Relaxed surfaces of TaBBe (I-4m2)

Miller indices refer to the conventional cell with roughly a = 3.3 Å, c = 33.6 Å. A slab's termination, or an adsorbate's site, needn't be the most stable one. Unless it was free, the lattice is the bulk crystal's, which may come from another functional.

A (116) slab (30 B, 30 Be and 30 Ta atoms), relaxed in r2SCAN:
90
Lattice="4.6011 0 0 0 18.1564 0 0 0 24.1593" pbc="T T F"
Be 3.4 4.565 7.31
Be 3.42 16.791 7.342
Be 0.036 1.61 7.354
B 0.193 7.691 7.547
B 3.242 10.734 7.551
B 0.127 13.831 7.567
Ta 1.146 5.613 7.919
Ta 2.256 8.656 7.91
Ta 1.18 11.703 7.922
Ta 2.284 14.652 7.944
Ta 2.282 2.5 7.96
Be 3.457 6.5 8.005
Be 4.576 9.511 7.975
Be 3.464 12.523 7.968
B 0.043 15.481 7.99
Ta 1.156 17.653 7.972
B 3.426 0.355 8.087
B 0.029 3.372 8.086
B 2.316 6.89 9.544
Be 2.322 0.776 9.611
Be 1.13 3.804 9.581
B 1.121 9.926 9.55
B 2.32 12.958 9.58
Be 1.125 15.912 9.598
Ta 0.007 1.64 9.939
Ta 3.46 4.718 9.918
Ta 4.586 7.763 9.948
Ta 3.441 16.77 9.947
Ta 3.456 10.789 9.951
Ta 4.593 13.764 9.98
B 2.298 2.523 10.292
Be 1.162 5.628 10.328
Be 2.282 8.633 10.308
Be 1.161 11.638 10.316
B 2.299 14.593 10.276
B 1.148 17.635 10.3
Be 3.453 2.919 11.705
B 4.597 6.018 11.725
B 3.44 9.051 11.725
B 0.006 12.09 11.749
Be 3.442 15.045 11.731
Be 4.597 18.06 11.727
Ta 2.3 0.77 12.078
Ta 1.149 3.831 12.08
Ta 2.3 6.892 12.082
Ta 1.149 9.918 12.089
Ta 2.296 12.91 12.08
Ta 1.149 15.901 12.07
B 4.597 1.644 12.434
Be 4.597 7.759 12.432
Be 3.442 10.774 12.428
B 0.006 13.729 12.41
B 3.44 16.768 12.435
Be 3.453 4.744 12.454
Be 1.162 2.035 13.831
Be 1.161 14.181 13.844
B 2.298 5.14 13.867
B 1.148 8.184 13.86
B 2.299 11.226 13.883
Be 2.282 17.186 13.851
Ta 3.46 2.944 14.241
Ta 0.007 6.023 14.22
Ta 3.441 9.049 14.212
Ta 4.593 12.055 14.18
Ta 3.456 15.03 14.208
Ta 4.586 18.056 14.211
Be 2.322 6.886 14.548
B 2.316 0.773 14.615
Be 1.13 3.859 14.578
Be 1.125 9.907 14.561
B 2.32 12.861 14.579
B 1.121 15.893 14.609
B 0.029 4.291 16.073
B 3.426 7.308 16.072
Be 3.457 1.163 16.154
Ta 1.146 2.049 16.24
Ta 2.282 5.163 16.199
Ta 1.156 8.166 16.188
B 0.043 10.338 16.169
Ta 2.284 11.167 16.216
Be 3.464 13.296 16.191
Ta 1.18 14.116 16.237
Be 4.576 16.308 16.184
Ta 2.256 17.163 16.25
B 0.127 11.988 16.593
B 3.242 15.085 16.608
B 0.193 18.128 16.612
Be 3.4 3.098 16.85
Be 0.036 6.052 16.805
Be 3.42 9.028 16.817

A (114) slab (30 B, 30 Be and 30 Ta atoms), relaxed in r2SCAN with the first 34 atoms held:
90
Lattice="4.6011 0 0 2.3005 17.4124 0 0 0 26.093" pbc="T T F"
Ta 1.15 5.363 11.011
Be 4.601 1.423 11.124
Be 3.451 6.312 11.271
Ta 2.301 2.322 11.37
Be 5.751 15.842 11.496
B 4.601 3.231 11.619
Ta 3.451 16.727 11.739
B 2.301 12.916 11.888
B 3.451 0.219 11.987
Ta 4.601 13.765 12.12
B 5.751 9.899 12.253
B 2.301 14.614 12.353
Ta 3.451 10.803 12.501
B 2.301 6.887 12.621
Be 5.751 11.688 12.744
Ta 4.601 7.796 12.87
Be 1.15 3.806 12.969
Be 2.301 8.695 13.116
Ta 3.451 4.755 13.229
Be 2.301 0.815 13.343
Be 1.15 5.704 13.489
Ta 4.601 1.714 13.589
Be 3.451 15.234 13.715
B 2.301 2.623 13.838
Ta 5.751 16.12 13.958
B 4.601 12.309 14.106
B 3.451 17.024 14.205
Ta 2.301 13.157 14.339
B 3.451 9.291 14.472
B 4.601 14.006 14.571
Ta 5.751 10.195 14.72
B 4.601 6.279 14.84
Be 3.451 11.08 14.962
Ta 2.301 7.188 15.089
B 2.411 14.155 7.548
Ta 4.608 14.931 7.845
B 5.537 11.047 7.906
B 2.219 15.748 7.98
Be 5.766 12.866 8.118
Ta 3.482 12.065 8.154
B 2.493 8.03 8.272
Be 1.107 4.908 8.414
Ta 4.563 9.027 8.514
Be 2.276 9.887 8.473
Be 2.346 1.976 8.792
Ta 3.45 6.014 8.888
Be 1.159 6.902 8.877
Be 3.465 16.56 9.099
Ta 4.598 2.934 9.299
B 2.335 3.817 9.321
Ta 5.771 17.295 9.555
B 1.154 0.885 9.746
B 4.619 13.508 9.656
B 3.427 10.492 9.979
Ta 2.304 14.339 9.96
B 4.583 15.233 10.124
Ta 5.76 11.396 10.279
B 4.616 7.477 10.354
Be 3.465 12.279 10.535
Ta 2.288 8.398 10.644
Be 3.433 4.417 10.753
Be 4.587 9.303 10.899
Be 3.465 3.184 15.18
Be 4.618 8.09 15.321
Ta 1.162 4.135 15.484
Be 4.591 0.211 15.557
Be 3.435 5.088 15.704
Ta 2.292 1.111 15.814
Be 5.774 14.632 15.916
B 4.621 2.027 16.115
Ta 3.463 15.536 16.154
B 2.325 11.673 16.446
B 5.732 16.429 16.45
Ta 4.604 12.576 16.491
B 5.723 8.688 16.782
Ta 3.447 9.56 16.789
B 2.276 13.372 16.903
B 2.331 5.692 17.142
Ta 4.586 6.571 17.159
Be 5.721 10.497 17.306
Be 1.161 2.592 17.593
Ta 3.448 3.494 17.571
Be 2.334 7.528 17.654
Ta 4.558 0.453 17.948
Be 4.574 17.038 17.963
Be 1.098 4.602 18.053
B 2.514 1.473 18.185
Be 3.503 13.989 18.232
Ta 5.809 14.973 18.257
B 3.303 15.796 18.566

A (112) slab (30 B, 30 Be and 30 Ta atoms), relaxed in r2SCAN:
90
Lattice="4.6011 0 0 0 16.9503 0 0 0 25.7973" pbc="T T F"
Be 3.376 1.951 7.373
B 2.442 10.54 7.531
Be 2.237 12.401 7.646
Ta 1.087 2.88 7.723
Ta 4.533 11.408 7.742
B 3.567 3.74 7.76
Be 1.091 7.395 8.098
Be 1.16 9.432 8.305
B 0.096 16.083 8.305
B 0.018 0.839 8.357
Ta 3.435 8.575 8.427
Ta 2.268 0.017 8.471
Be 2.296 4.669 8.748
B 3.445 13.066 8.953
Be 3.434 14.93 8.99
Ta 4.586 5.47 9.115
B 2.313 6.503 9.186
Ta 1.12 14.057 9.151
B 0.021 10.173 9.708
Be 1.115 1.663 9.766
Ta 3.428 2.561 9.878
B 1.173 3.522 9.938
Ta 2.293 11.103 9.905
Be 4.591 12.035 10.031
Be 3.475 7.198 10.464
B 2.309 15.744 10.457
Ta 1.184 8.188 10.601
B 2.29 0.553 10.739
Ta 4.573 16.633 10.66
Be 3.481 9.148 10.78
Be 0.005 4.265 11.219
Ta 2.308 5.204 11.322
B 1.149 12.817 11.261
Ta 3.441 13.752 11.351
B 0.012 6.128 11.477
Be 1.144 14.661 11.496
Be 3.433 1.357 12.021
B 2.31 9.88 12.029
Ta 1.136 2.269 12.163
Ta 0.015 10.811 12.188
B 3.454 3.199 12.254
Be 2.306 11.741 12.285
Be 1.171 6.875 12.744
B 4.596 15.452 12.785
Ta 3.478 7.851 12.899
Ta 2.278 16.326 12.899
B 4.596 0.25 13.012
Be 1.171 8.826 13.054
Be 2.306 3.961 13.513
B 3.454 12.503 13.543
Ta 0.015 4.891 13.609
Ta 1.136 13.432 13.634
B 2.31 5.821 13.769
Be 3.433 14.344 13.776
Be 1.144 1.041 14.301
B 0.012 9.574 14.32
Ta 3.441 1.95 14.446
B 1.149 2.885 14.537
Ta 2.308 10.497 14.475
Be 0.005 11.437 14.579
Be 3.481 6.554 15.017
B 2.29 15.148 15.058
Ta 4.573 16.019 15.138
Ta 1.184 7.513 15.196
Be 3.475 8.503 15.334
B 2.309 16.908 15.34
Be 4.591 3.666 15.766
Ta 2.293 4.598 15.892
B 1.173 12.179 15.86
Ta 3.428 13.141 15.919
Be 1.115 14.039 16.031
B 0.021 5.528 16.09
Ta 1.12 1.644 16.647
B 2.313 9.198 16.612
Ta 4.586 10.231 16.683
Be 3.434 0.771 16.808
B 3.445 2.635 16.844
Be 2.296 11.033 17.05
Ta 2.268 15.684 17.326
Ta 3.435 7.126 17.371
B 0.018 14.863 17.44
Be 1.16 6.27 17.492
B 0.096 16.569 17.492
Be 1.091 8.306 17.699
B 3.567 11.962 18.038
Ta 4.533 4.293 18.056
Ta 1.087 12.821 18.075
Be 2.237 3.3 18.151
B 2.442 5.162 18.267
Be 3.376 13.751 18.424

A (110) slab (30 B, 30 Be and 30 Ta atoms), relaxed in r2SCAN with the first 27 atoms held:
90
Lattice="4.6011 0 0 -2.3005 16.7935 0 0 0 26.4027" pbc="T T F"
Ta 2.301 0 12.051
B 0 0.88 12.051
Be 2.301 4.626 12.051
Ta 0 5.559 12.051
B 2.301 6.501 12.051
B 0 10.292 12.051
Ta 2.301 11.235 12.051
Be 0 12.167 12.051
B 2.301 15.914 12.051
Be 1.15 1.838 13.201
Ta 3.451 2.756 13.201
B 1.15 3.694 13.201
Be 3.451 7.413 13.201
Ta 1.15 8.397 13.201
Be -1.15 9.381 13.201
B 1.15 13.1 13.201
Ta -1.15 14.037 13.201
Be 1.15 14.955 13.201
Ta 0 0 14.352
B 2.301 0.88 14.352
Be 0 4.626 14.352
Ta 2.301 5.559 14.352
B 0 6.501 14.352
B 2.301 10.292 14.352
Ta 0 11.235 14.352
Be 2.301 12.167 14.352
B 0 15.914 14.352
B -0.105 0.825 7.533
B 2.405 15.969 7.533
Ta 2.301 0 7.629
Be 1.136 1.917 8.422
Be 1.165 14.876 8.422
Be 3.422 7.368 8.488
Be -1.122 9.426 8.488
Ta 3.418 2.68 8.675
B 1.338 3.726 8.705
Ta 1.15 8.397 8.722
B 0.963 13.067 8.705
Ta -1.118 14.114 8.675
Be -0.002 4.685 9.535
Be 2.303 12.108 9.535
B 2.278 0.89 9.748
B 0.001 6.571 9.725
B 2.299 10.223 9.725
B 0.022 15.903 9.748
Ta 0 0 9.82
Ta 2.281 5.563 9.795
Ta 0.019 11.23 9.795
B 3.475 3.72 10.845
B -1.174 13.073 10.845
Be 3.437 1.849 10.914
Ta 1.137 2.757 10.904
Be 1.145 7.414 10.923
Ta -1.15 8.397 10.92
Be 1.155 9.379 10.923
Ta 1.164 14.037 10.904
Be -1.136 14.945 10.914
Be 3.464 1.829 15.502
Ta 1.151 2.759 15.492
B 3.447 3.689 15.497
Be 1.148 7.41 15.525
Be 1.153 9.383 15.525
B -1.146 13.104 15.497
Ta 1.15 14.035 15.492
Be -1.164 14.965 15.502
Ta -1.15 8.397 15.554
Ta 2.301 0 16.586
Be 2.277 4.63 16.623
Ta -0.012 5.537 16.628
Ta 2.312 11.256 16.628
Be 0.024 12.163 16.623
B 2.316 6.516 16.693
B -0.015 10.277 16.693
B -0.027 0.878 16.788
B 2.328 15.916 16.788
Ta 3.451 2.831 17.663
Ta -1.15 13.962 17.663
Ta 1.15 8.397 17.837
Be 1.181 1.798 17.902
B 1.178 3.674 17.866
Be 3.484 7.399 17.929
Be -1.184 9.395 17.929
B 1.122 13.12 17.866
Be 1.12 14.996 17.902
Ta 2.247 5.576 18.805
Ta 0.054 11.217 18.805
B 0.138 6.435 18.894
B 2.163 10.359 18.894
Be -0.055 4.584 19.031
Be 2.355 12.21 19.031

A (118) slab (36 B, 36 Be and 36 Ta atoms), relaxed in r2SCAN with the first 39 atoms held:
108
Lattice="4.6011 0 0 2.3005 19.1494 0 0 0 27.201" pbc="T T F"
B 4.601 6.815 11.485
Ta 1.15 4.6 11.583
B 4.601 2.385 11.681
B 3.451 9.83 11.825
Ta 2.301 7.641 11.938
Be 3.451 5.463 12.056
B 4.601 12.85 12.169
Ta 5.751 10.652 12.276
Be 4.601 8.459 12.386
Be 3.451 15.787 12.466
Ta 2.301 13.622 12.592
Be 3.451 11.457 12.717
Be 4.601 18.785 12.797
Ta 5.751 16.592 12.908
B 4.601 14.394 13.015
Be 1.15 2.632 13.128
Ta 4.601 0.453 13.246
B 3.451 17.414 13.358
B 2.301 5.709 13.503
Ta 3.451 3.494 13.601
B 2.301 1.28 13.698
B 1.15 8.724 13.843
Ta 4.601 6.536 13.955
Be 1.15 4.357 14.073
B 2.301 11.745 14.186
Ta 3.451 9.546 14.293
Be 2.301 7.354 14.404
Be 5.751 14.681 14.484
Ta 4.601 12.516 14.609
Be 5.751 10.352 14.735
Be 2.301 17.679 14.815
Ta 3.451 15.487 14.925
B 2.301 13.288 15.032
Be 3.451 1.526 15.145
Ta 4.601 18.497 15.263
B 5.751 16.309 15.376
B 4.601 4.604 15.52
Ta 1.15 2.389 15.618
B 4.601 0.174 15.716
B 4.688 8.947 7.529
Ta 1.067 6.985 7.716
Be 3.407 7.665 7.893
B 3.255 11.963 7.856
Ta 2.273 9.858 7.995
Be 4.582 10.713 8.141
B 4.73 15.037 8.207
Ta 5.772 12.882 8.331
Be 3.424 18.005 8.317
Be 3.46 13.697 8.452
Be 2.349 1.828 8.653
Ta 2.297 15.815 8.669
B 4.648 16.631 8.807
Be 1.174 4.789 8.945
Ta 5.766 18.807 9.022
B 1.14 0.488 9.24
Ta 4.608 2.64 9.361
B 2.305 7.927 9.445
B 2.336 3.47 9.601
Ta 3.496 5.761 9.557
B 5.72 10.937 9.758
Ta 4.588 8.755 9.921
Be 1.169 6.547 10.035
B 2.32 13.948 10.102
Ta 3.455 11.76 10.251
Be 2.286 9.577 10.376
Be 5.733 16.884 10.441
Ta 4.595 14.704 10.595
Be 5.761 12.553 10.702
Be 4.632 0.732 10.801
Ta 3.447 17.692 10.892
B 2.305 15.491 10.979
Be 3.438 3.751 11.102
Ta 2.32 1.558 11.228
B 5.754 18.515 11.334
B 3.447 7.63 15.867
Ta 2.3 5.439 15.98
Be 3.419 3.261 16.074
B 4.609 10.645 16.221
Ta 1.144 8.444 16.308
Be 4.618 6.261 16.399
Be 3.471 13.582 16.497
Ta 2.303 11.433 16.606
Be 3.432 9.257 16.759
Be 4.6 16.582 16.832
Ta 5.77 14.391 16.941
B 4.63 12.187 17.091
Ta 2.295 17.318 17.229
Be 1.092 0.379 17.384
B 3.466 15.195 17.435
Ta 3.409 1.289 17.505
B 2.309 3.51 17.611
B 4.743 18.247 17.724
Ta 4.567 4.359 17.838
B 1.121 6.509 17.955
Ta 3.458 7.339 18.179
Be 1.08 2.225 18.27
B 2.351 9.507 18.402
Ta 4.598 10.33 18.53
Be 2.324 5.171 18.55
Be 5.771 12.447 18.756
Be 1.121 8.134 18.888
Ta 3.492 13.241 18.865
B 2.431 11.101 19
Be 2.336 15.392 19.022
Ta 4.672 16.346 19.213
Be 6.1 18.644 19.181
B 5.548 14.197 19.318
B 2.299 17.075 19.64

A (1 0 15) slab (36 B, 36 Be and 36 Ta atoms), relaxed in r2SCAN with the first 36 atoms held:
108
Lattice="3.2534 0 0 -1.6267 29.6213 0 0 0 24.9662" pbc="T T F"
B 1.627 24.76 11.139
B 1.627 5.026 11.159
Be 0 14.938 11.214
Ta 0 3.152 11.304
Ta 0 22.921 11.336
Ta 1.627 13.069 11.369
Be 1.627 1.283 11.459
B 0 11.195 11.514
B 1.627 21.082 11.534
B 0 29.035 11.613
Be 0 9.338 11.686
Be 1.627 19.199 11.667
Ta 1.627 7.441 11.798
Ta 0 17.338 11.833
Ta 1.627 27.164 11.763
Be 0 5.543 11.909
Be 0 25.303 11.928
B 1.627 15.467 11.983
B 1.627 2.346 13.003
B 1.627 22.08 12.984
Ta 0 0.472 13.149
Be 0 12.258 13.059
Ta 1.627 10.389 13.213
Ta 0 20.241 13.181
Be 0 28.224 13.303
B 0 8.515 13.359
B 1.627 18.402 13.378
Be 0 6.658 13.53
Be 1.627 16.519 13.511
B 0 26.355 13.457
Ta 1.627 4.76 13.642
Ta 1.627 24.484 13.607
Ta 0 14.658 13.677
Be 0 2.863 13.754
B 1.627 12.787 13.827
Be 0 22.623 13.773
Be 0 20.206 7.429
B 0 0.231 7.527
Be 1.627 6.581 7.557
B 1.627 10.239 7.58
Ta 0 8.607 7.731
Be 0 14.722 7.747
Be 1.627 24.582 7.743
Ta 0 28.194 7.724
Ta 1.627 18.309 7.82
B 0 16.678 7.937
B 1.627 26.519 7.932
Be 1.627 1.028 8.028
B 1.627 4.637 8.03
Be 0 10.974 8.009
Ta 0 2.986 8.179
Ta 1.627 12.853 8.229
B 1.627 20.828 8.201
Ta 0 22.698 8.267
B 1.627 7.705 9.244
Ta 0 5.791 9.37
Ta 1.627 15.745 9.446
Ta 0 25.6 9.443
B 1.627 27.452 9.357
Be 0 17.632 9.463
B 0 13.884 9.628
B 1.627 2.055 9.727
Be 1.627 3.924 9.688
B 1.627 23.76 9.66
Be 0 12.017 9.813
Be 1.627 21.868 9.807
Ta 0 0.23 9.927
Ta 1.627 10.108 9.963
Ta 0 20.022 9.982
Be 0 8.189 10.071
Be 0 27.994 10.113
B 1.627 18.164 10.157
B 1.627 19.369 14.813
Be 0 9.6 14.904
B 0 29.299 14.862
Ta 1.627 27.415 15.011
Ta 1.627 7.723 15.06
Ta 0 17.545 15.058
B 0 5.855 15.238
B 1.627 15.748 15.245
Be 0 25.536 15.159
Be 0 4.019 15.29
Be 1.627 13.867 15.291
B 0 23.665 15.338
Be 0 19.931 15.535
Ta 1.627 21.809 15.526
Be 0 0.217 15.635
Ta 1.627 2.143 15.574
Ta 0 12.008 15.607
B 1.627 10.107 15.749
Ta 1.627 24.701 16.723
Ta 1.627 4.918 16.809
Ta 0 14.837 16.762
B 1.627 16.717 16.779
B 0 26.578 16.768
B 0 3.263 16.91
Be 0 6.836 16.928
B 1.627 13.156 16.952
B 0 20.876 17.05
Ta 1.627 19.224 17.162
Be 0 22.832 17.23
Ta 0 28.938 17.173
Ta 0 9.198 17.265
Be 0 1.36 17.445
B 1.627 7.573 17.436
Be 1.627 11.223 17.434
Be 0 17.336 17.629
Be 1.627 27.146 17.552

A (114) slab (60 B, 60 Be and 60 Ta atoms), relaxed in r2SCAN:
180
Lattice="4.6011 0 0 0 34.8248 0 0 0 25.9938" pbc="T T F"
Be 2.35 4.423 7.477
Be 0.06 21.923 7.53
Ta 3.255 8.392 7.592
Be 1.038 9.472 7.579
Be 1.109 1.441 7.81
Be 3.415 18.916 7.862
Ta 0.009 5.377 7.963
B 2.32 6.224 8.018
Ta 2.329 22.843 8.047
B 4.584 23.722 8.089
Be 1.188 25.593 8.122
Ta 3.448 2.382 8.328
B 1.126 3.244 8.341
B 0.112 15.991 8.405
Ta 1.155 19.856 8.374
B 3.43 20.719 8.394
B 2.398 33.348 8.401
B 2.323 0.214 8.611
B 0.038 17.68 8.628
B 3.242 12.907 8.739
Ta 2.28 16.852 8.688
Ta 4.564 34.218 8.669
B 0.907 30.264 8.771
Be 3.443 14.736 8.941
B 4.499 9.866 8.957
Ta 1.155 13.907 8.996
Ta 3.441 31.274 9.014
Be 1.127 32.096 8.95
B 2.319 27.21 9.055
Be 4.577 11.742 9.222
Ta 2.273 10.82 9.29
Be 2.239 29.09 9.304
Be 3.41 6.824 9.41
Ta 4.535 28.217 9.375
Be 1.097 24.224 9.514
Ta 1.124 7.777 9.562
Ta 3.41 25.211 9.651
Be 0.017 3.836 9.798
Be 3.409 8.724 9.927
Be 2.322 21.275 9.868
Ta 2.31 4.72 10.02
Be 1.108 26.169 9.994
Ta 0.009 22.157 10.094
Be 3.402 0.841 10.155
Be 1.117 18.289 10.183
B 4.576 5.64 10.255
B 2.288 23.072 10.342
Ta 1.121 1.732 10.397
Ta 3.434 19.178 10.448
B 2.303 15.35 10.505
B 4.589 32.73 10.502
B 3.433 2.633 10.646
B 1.139 20.071 10.7
B 1.092 12.33 10.796
Ta 4.58 16.197 10.812
B 3.383 29.718 10.837
Ta 2.265 33.581 10.802
B 2.287 17.052 11.013
B 4.573 34.438 10.992
Ta 3.444 13.244 11.117
Ta 1.123 30.626 11.14
B 2.247 9.327 11.228
B 4.545 26.743 11.3
Ta 4.569 10.243 11.434
Be 1.145 14.118 11.381
Be 3.429 31.512 11.397
Ta 2.247 27.652 11.524
Be 1.128 6.228 11.582
Be 2.268 11.15 11.705
Be 3.433 23.654 11.666
Be 4.547 28.557 11.77
Ta 3.411 7.175 11.878
Ta 1.11 24.605 11.944
Be 2.268 3.236 12
Be 1.109 8.139 12.088
Be 4.583 20.661 12.067
Be 3.404 25.557 12.154
Ta 4.568 4.144 12.253
Ta 2.282 21.563 12.333
Be 1.111 0.247 12.386
Be 3.427 17.668 12.414
B 2.269 5.049 12.476
Ta 3.42 1.141 12.615
B 4.57 22.472 12.554
Ta 1.134 18.56 12.654
B 4.594 14.737 12.758
B 2.278 32.147 12.769
B 1.11 2.04 12.863
B 3.424 19.457 12.916
Ta 2.279 15.589 12.997
Ta 4.564 33.001 12.997
B 3.424 11.721 13.078
B 1.11 29.138 13.131
B 4.594 16.44 13.235
B 2.278 33.856 13.225
Ta 1.134 12.618 13.34
B 4.57 8.705 13.44
Ta 3.42 30.036 13.379
B 2.269 26.129 13.518
Be 3.427 13.509 13.58
Be 1.111 30.931 13.608
Ta 2.282 9.615 13.661
Ta 4.568 27.034 13.741
Be 3.404 5.62 13.84
Be 4.583 10.516 13.927
Be 1.109 23.039 13.906
Ta 1.11 6.572 14.05
Be 2.268 27.942 13.993
Ta 3.411 24.002 14.116
Be 4.547 2.62 14.223
Be 3.433 7.524 14.328
Be 2.268 20.027 14.289
Be 1.128 24.949 14.411
Ta 2.247 3.525 14.469
Be 1.145 17.06 14.613
Ta 4.569 20.934 14.56
Be 3.429 34.491 14.596
B 4.545 4.434 14.694
B 2.247 21.85 14.766
Ta 1.123 0.551 14.854
Ta 3.444 17.934 14.877
B 2.287 14.126 14.981
B 4.573 31.565 15.001
B 3.383 1.459 15.156
Ta 4.58 14.98 15.182
B 1.092 18.847 15.198
Ta 2.265 32.421 15.191
B 1.139 11.106 15.294
B 3.433 28.545 15.348
Ta 3.434 11.999 15.546
B 2.303 15.828 15.489
B 4.589 33.272 15.491
Ta 1.121 29.445 15.596
B 2.288 8.105 15.652
B 4.576 25.538 15.739
Be 1.117 12.888 15.811
Be 3.402 30.336 15.839
Ta 0.009 9.02 15.9
Be 1.108 5.009 16
Ta 2.31 26.457 15.974
Be 2.322 9.902 16.126
Be 3.409 22.454 16.067
Be 0.017 27.341 16.195
Ta 3.41 5.967 16.343
Ta 1.124 23.4 16.431
Be 1.097 6.953 16.48
Ta 4.535 2.96 16.619
Be 3.41 24.354 16.583
Be 2.239 2.088 16.69
Ta 2.273 20.357 16.704
Be 4.577 19.436 16.772
B 2.319 3.967 16.939
Ta 1.155 17.27 16.998
B 4.499 21.311 17.036
Be 1.127 33.906 17.043
Ta 3.441 34.728 16.98
Be 3.443 16.442 17.053
B 0.907 0.914 17.222
Ta 2.28 14.325 17.306
B 3.242 18.271 17.255
Ta 4.564 31.784 17.325
B 0.038 13.498 17.365
B 2.323 30.963 17.382
B 3.43 10.459 17.599
Ta 1.155 11.321 17.62
B 0.112 15.187 17.589
B 2.398 32.654 17.593
B 1.126 27.933 17.653
Ta 3.448 28.796 17.666
Be 1.188 5.585 17.871
B 4.584 7.455 17.904
Ta 2.329 8.335 17.946
B 2.32 24.953 17.976
Ta 0.009 25.8 18.031
Be 3.415 12.262 18.131
Be 1.109 29.736 18.184
Be 1.038 21.705 18.415
Ta 3.255 22.785 18.402
Be 0.06 9.255 18.464
Be 2.35 26.754 18.517

A (110) slab (60 B, 60 Be and 60 Ta atoms), relaxed in r2SCAN:
180
Lattice="4.6011 0 0 0 33.587 0 0 0 26.4027" pbc="T T F"
Be 3.369 1.847 7.391
Be 1.117 7.368 7.376
Be 1.184 9.425 7.376
Be 3.533 14.946 7.391
Ta 1.077 2.815 7.624
B 3.56 3.671 7.552
Ta 3.451 8.397 7.607
B 3.342 13.122 7.552
Ta 1.223 13.979 7.624
Be 2.291 4.705 8.429
Be 0.009 12.088 8.429
B 0.007 0.87 8.509
B 2.294 15.923 8.509
Be 0.073 21.374 8.495
Be 2.228 29.006 8.495
B 2.296 6.583 8.613
B 0.004 10.21 8.613
B 4.467 23.232 8.617
B 2.434 27.149 8.617
Ta 2.255 0.074 8.729
Ta 4.581 5.566 8.671
Ta 2.321 11.227 8.671
Ta 0.046 16.719 8.729
B 2.216 17.62 8.675
Ta 2.384 22.358 8.709
Ta 4.518 28.022 8.709
B 0.085 32.76 8.675
Be 3.477 18.675 9.508
Be 3.425 31.705 9.508
Be 1.123 24.188 9.58
Be 1.177 26.192 9.58
B 1.158 3.731 9.74
B 1.143 13.062 9.74
B 3.462 20.531 9.694
Ta 3.451 25.19 9.67
B 3.439 29.849 9.694
Be 1.101 1.866 9.806
Ta 3.413 2.766 9.804
Be 3.451 7.416 9.81
Ta 1.15 8.397 9.817
Be 3.451 9.377 9.81
Ta 3.489 14.028 9.804
Be 1.2 14.927 9.806
Ta 1.19 19.524 9.767
Ta 1.111 30.856 9.767
B 2.292 23.311 10.818
B 0.009 27.069 10.818
Ta 4.558 0.019 10.942
B 2.275 0.891 10.911
Be 4.587 4.627 10.917
Ta 2.286 5.572 10.901
B 0.001 6.505 10.94
B 2.3 10.288 10.94
Ta 0.015 11.222 10.901
Be 2.315 12.166 10.917
B 0.025 15.903 10.911
Ta 2.343 16.774 10.942
B 0.004 17.683 10.853
Be 2.32 21.419 10.894
Ta 0.015 22.343 10.902
Ta 2.285 28.037 10.902
Be 4.582 28.962 10.894
B 2.297 32.697 10.853
Ta 1.15 25.19 11.947
Be 1.172 18.625 12.018
Ta 3.476 19.55 11.99
B 1.166 20.483 12.019
Be 3.451 24.205 11.983
Be 3.451 26.176 11.983
B 1.134 29.898 12.019
Ta 3.425 30.83 11.99
Be 1.129 31.756 12.018
Be 3.418 1.853 12.083
Ta 1.12 2.775 12.107
B 3.437 3.708 12.082
Be 1.147 7.412 12.105
Ta 3.451 8.397 12.126
Be 1.153 9.381 12.105
B 3.464 13.085 12.082
Ta 1.181 14.019 12.107
Be 3.484 14.941 12.083
B 0.001 23.305 13.148
B 2.299 27.076 13.148
Ta 2.262 0 13.201
B 4.581 0.882 13.205
Be 2.285 4.629 13.231
Ta 4.59 5.564 13.212
Ta 2.312 11.229 13.212
Be 0.016 12.164 13.231
B 2.32 15.912 13.205
Ta 0.038 16.794 13.201
B 2.32 17.675 13.197
Be 0.016 21.423 13.172
Ta 2.312 22.358 13.191
Ta 4.59 28.023 13.191
Be 2.285 28.958 13.172
B 4.581 32.705 13.197
B 2.299 6.511 13.254
B 0.001 10.282 13.254
Be 3.484 18.646 14.32
Ta 1.181 19.568 14.296
B 3.464 20.502 14.321
Be 1.153 24.206 14.298
Ta 3.451 25.19 14.277
Be 1.147 26.175 14.298
B 3.437 29.879 14.321
Ta 1.12 30.812 14.296
Be 3.418 31.734 14.32
Be 1.129 1.831 14.385
Ta 3.425 2.757 14.412
B 1.134 3.689 14.384
Be 3.451 7.411 14.419
Be 3.451 9.382 14.419
B 1.166 13.104 14.384
Ta 3.476 14.037 14.412
Be 1.172 14.962 14.385
Ta 1.15 8.397 14.455
B 2.297 0.89 15.55
Be 4.582 4.625 15.509
Ta 2.285 5.55 15.5
Ta 0.015 11.244 15.5
Be 2.32 12.168 15.509
B 0.004 15.904 15.55
Ta 2.343 16.813 15.461
B 0.025 17.684 15.491
Be 2.315 21.421 15.485
Ta 0.015 22.365 15.501
B 2.3 23.299 15.462
B 0.001 27.082 15.462
Ta 2.286 28.015 15.501
Be 4.587 28.96 15.485
B 2.275 32.696 15.491
Ta 4.558 33.568 15.461
B 0.009 6.518 15.584
B 2.292 10.276 15.584
Ta 1.111 2.731 16.636
Ta 1.19 14.063 16.636
Be 1.2 18.66 16.597
Ta 3.489 19.559 16.599
Be 3.451 24.21 16.593
Ta 1.15 25.19 16.585
Be 3.451 26.171 16.593
Ta 3.413 30.821 16.599
Be 1.101 31.721 16.597
B 3.439 3.738 16.709
Ta 3.451 8.397 16.732
B 3.462 13.056 16.709
B 1.143 20.525 16.663
B 1.158 29.856 16.663
Be 1.177 7.395 16.823
Be 1.123 9.399 16.823
Be 3.425 1.882 16.895
Be 3.477 14.912 16.895
B 0.085 0.827 17.728
Ta 4.518 5.565 17.694
Ta 2.384 11.229 17.694
B 2.216 15.967 17.728
Ta 0.046 16.868 17.673
Ta 2.321 22.36 17.731
Ta 4.581 28.021 17.731
Ta 2.255 33.513 17.673
B 2.434 6.438 17.786
B 4.467 10.355 17.786
B 0.004 23.377 17.79
B 2.296 27.004 17.79
Be 2.228 4.581 17.907
Be 0.073 12.213 17.907
B 2.294 17.664 17.893
B 0.007 32.717 17.893
Be 0.009 21.499 17.973
Be 2.291 28.882 17.973
Ta 1.223 19.608 18.779
Ta 3.451 25.19 18.796
Ta 1.077 30.772 18.779
B 3.342 20.465 18.851
B 3.56 29.916 18.851
Be 3.533 18.641 19.012
Be 1.184 24.162 19.027
Be 1.117 26.219 19.027
Be 3.369 31.74 19.012
